Relaxed structures from a DFT study of the aqueous equilibrium [Sc(H2O)7]³⁺ + SO4²⁻ ⇌ [Sc(SO4)(H2O)5]⁺ + 2 H2O; ligand, in any protonation state: sulfate

They can include metastable forms and fragments. Learned potentials proposed many of the starting structures.

A dissolved species (12 H, 10 O, 1 S and 1 Sc atoms, charge +1, singlet), relaxed in B3LYP-D4 in a continuum of water:
24
pbc="F F F"
Sc -0.021 0.279 -0.223
O 0.455 0.005 1.77
S 0.752 -1.191 2.683
O 1.951 -1.86 2.126
O 0.976 -0.693 4.034
O -0.429 -2.083 2.605
O 1.744 -0.991 -0.365
O -0.385 2.235 0.777
O -1.265 -1.455 0.179
O -0.144 -0.62 -2.285
O 1.292 1.628 -1.349
O -1.899 1.103 -1.047
H -0.414 3.071 0.285
H 1.803 1.295 -2.105
H 1.987 -1.45 0.485
H -1.147 -1.821 1.1
H -0.715 -1.398 -2.394
H -2.441 0.571 -1.651
H 1.824 -1.629 -1.091
H -2.516 1.574 -0.463
H 0.147 2.395 1.573
H -0.353 -0.029 -3.027
H -2.21 -1.465 -0.038
H 1.008 2.528 -1.58

A dissolved species (10 H, 9 O, 1 S and 1 Sc atoms, charge +1, singlet), relaxed in B3LYP-D4 in a continuum of water:
21
pbc="F F F"
Sc 0.023 -0.027 0.037
O 0.516 0.746 -1.902
S -0.839 0.523 -2.571
O -1.581 -0.094 -1.388
O -0.726 -0.429 -3.665
O -1.44 1.789 -2.958
O 0.708 -0.545 2.087
O 1.085 -1.798 -0.617
O 1.854 1.167 0.297
O -1.481 -1.403 0.874
O -1.013 1.706 0.824
H 1.836 -1.744 -1.23
H 2.108 1.571 1.143
H -1.257 -2.093 1.519
H -0.695 2.188 1.606
H 1.604 -0.361 2.412
H 1.256 -2.546 -0.023
H -2.13 -1.786 0.262
H -1.983 1.746 0.843
H 0.112 -0.432 2.846
H 2.044 1.822 -0.395

A dissolved species (14 H, 11 O, 1 S and 1 Sc atoms, charge +1, singlet), relaxed in B3LYP-D4 in a continuum of water:
27
pbc="F F F"
Sc 0 0.29 0.03
O 0.058 -1.567 0.998
S 0.002 -3.037 0.593
O 1.183 -3.291 -0.269
O -1.249 -3.223 -0.184
O 0.021 -3.854 1.802
O 1.964 1.27 0.457
O -1.219 -0.882 -1.447
O -2.167 0.308 0.647
O 0.157 1.401 -1.924
O 1.562 -0.83 -1.208
O -0.581 2.502 0.436
O 0.103 0.671 2.275
H -1.384 -1.806 -1.108
H -0.402 1.432 2.603
H -2.837 0.248 -0.052
H -1.398 2.814 0.013
H 1.57 -1.794 -0.959
H 0.647 0.933 -2.62
H 2.004 1.86 1.226
H -0.849 -0.987 -2.338
H 2.437 1.721 -0.261
H -2.494 0.95 1.296
H 0.484 2.314 -1.933
H -0.177 -0.098 2.797
H 0.088 3.18 0.245
H 2.477 -0.525 -1.111

A dissolved species (10 H, 9 O, 1 S and 1 Sc atoms, charge +1, singlet), relaxed in B3LYP-D4 in a continuum of water:
21
pbc="F F F"
Sc 0.036 0.006 -0.059
O -0.467 0.413 1.99
S -1.715 1.255 1.735
O -1.706 1.221 0.208
O -2.902 0.601 2.261
O -1.532 2.613 2.223
O 1.062 1.85 -0.526
O 1.509 -0.868 -1.48
O -0.865 -1.939 0.273
O -1.058 -0.07 -1.967
O 1.774 -0.619 1.142
H 0.679 2.736 -0.422
H 2.027 1.947 -0.489
H 1.801 -1.787 -1.359
H 1.434 -0.731 -2.438
H -0.982 -2.578 -0.449
H -0.668 -2.451 1.074
H -2.007 0.135 -1.943
H -0.938 -0.783 -2.615
H 1.841 -0.296 2.055
H 2.677 -0.657 0.786

A dissolved species with 12 outer waters (34 H, 21 O, 1 S and 1 Sc atoms, charge +1, singlet), relaxed in B3LYP-D4 in a continuum of water:
57
pbc="F F F"
Sc 0.331 0.261 -0.526
O 0.529 1.09 -2.557
S -0.572 0.296 -3.244
O -1.055 -0.519 -2.059
O -0.039 -0.555 -4.293
O -1.622 1.198 -3.717
O 1.085 0.325 1.557
O 1.955 -0.993 -0.999
O 1.509 2.091 -0.358
O -0.614 -1.51 0.379
O -1.351 1.493 0.14
H 2.806 -0.612 -1.367
H 1.761 2.383 0.53
H -0.647 -1.608 1.342
H -1.179 1.874 1.038
H 1.254 -0.512 2.062
H 2.175 -1.801 -0.451
H -1.485 -1.829 0.025
H -2.228 1.021 0.232
H 0.532 0.902 2.137
H 1.274 2.908 -0.891
O -3.624 0.169 0.583
H -3.548 -0.674 0.067
H -4.472 0.569 0.336
O 0.777 4.174 -1.82
H 0.829 5.033 -1.374
H -0.194 3.981 -1.905
O -1.836 3.38 -1.92
H -1.84 2.712 -2.638
H -1.754 2.829 -1.113
O 4.157 0.066 -2.031
H 4.661 0.537 -1.35
H 3.795 0.776 -2.622
O 3.518 -1.856 4.749
H 3.943 -0.984 4.784
H 4.243 -2.473 4.559
O 2.909 1.867 -3.66
H 2.01 1.657 -3.319
H 3.052 2.797 -3.427
O -0.775 1.906 2.746
H -1.516 1.323 3.063
H -0.748 2.679 3.329
O -4.231 -4.343 -1.487
H -5.127 -4.383 -1.115
H -3.791 -5.139 -1.149
O 1.569 -1.985 2.859
H 2.266 -1.94 3.563
H 0.795 -2.396 3.275
O -2.814 0.202 3.237
H -3.156 0.108 2.317
H -2.509 -0.684 3.486
O -2.954 -2.021 -0.823
H -2.546 -1.648 -1.628
H -3.403 -2.867 -1.069
O 2.408 -3.12 0.514
H 3.342 -3.365 0.597
H 2.143 -2.79 1.407

A dissolved species with 12 outer waters (38 H, 23 O, 1 S and 1 Sc atoms, charge +1, singlet), relaxed in B3LYP-D4 in a continuum of water:
63
pbc="F F F"
Sc 0.168 0.063 0.172
O 0.126 -1.825 1.089
S 0.186 -3.306 0.81
O 1.442 -3.586 0.07
O -0.985 -3.652 -0.031
O 0.153 -3.998 2.105
O 2.014 0.862 0.999
O -0.91 -1.242 -1.465
O -2.084 0.173 0.406
O 0.595 1.031 -1.847
O 1.877 -1.055 -0.84
O -0.367 2.266 0.377
O -0.166 0.415 2.438
H -1.098 -2.147 -1.131
H -1.017 0.834 2.688
H -2.602 0.405 -0.398
H -1.157 2.513 -0.127
H 1.989 -1.973 -0.513
H 0.768 0.355 -2.535
H 2.035 1.658 1.592
H -0.372 -1.352 -2.288
H 2.85 0.858 0.478
H -2.468 0.659 1.175
H -0.145 1.603 -2.203
H -0.142 -0.421 2.955
H 0.307 2.966 0.182
H 2.762 -0.64 -0.898
O -3.093 -1.536 3.621
H -2.152 -1.709 3.85
H -3.193 -1.928 2.721
O -3.274 -2.335 0.954
H -2.906 -1.459 0.711
H -2.568 -2.951 0.664
O 4.06 0.621 -0.773
H 5.015 0.613 -0.616
H 3.854 1.424 -1.308
O 1.541 4.163 -0.046
H 1.277 5.056 -0.313
H 2.072 3.79 -0.793
O -0.341 -1.943 3.988
H 0.07 -2.105 4.85
H -0.109 -2.715 3.426
O -1.432 2.448 -2.84
H -1.664 3.242 -2.335
H -2.149 1.797 -2.65
O 2.21 3.142 2.423
H 1.992 3.682 1.628
H 1.469 3.283 3.033
O 1.641 -3.716 -2.749
H 1.498 -3.748 -1.778
H 1.129 -4.459 -3.105
O -3.039 0.352 -2.139
H -3.871 -0.016 -2.473
H -2.387 -0.385 -2.126
O 2.789 2.7 -1.978
H 2 2.108 -2.033
H 2.937 3.032 -2.877
O -2.818 1.042 2.838
H -3.044 0.151 3.222
H -3.426 1.69 3.223
O 0.729 -1.27 -3.61
H 0.304 -1.364 -4.475
H 1.117 -2.157 -3.397
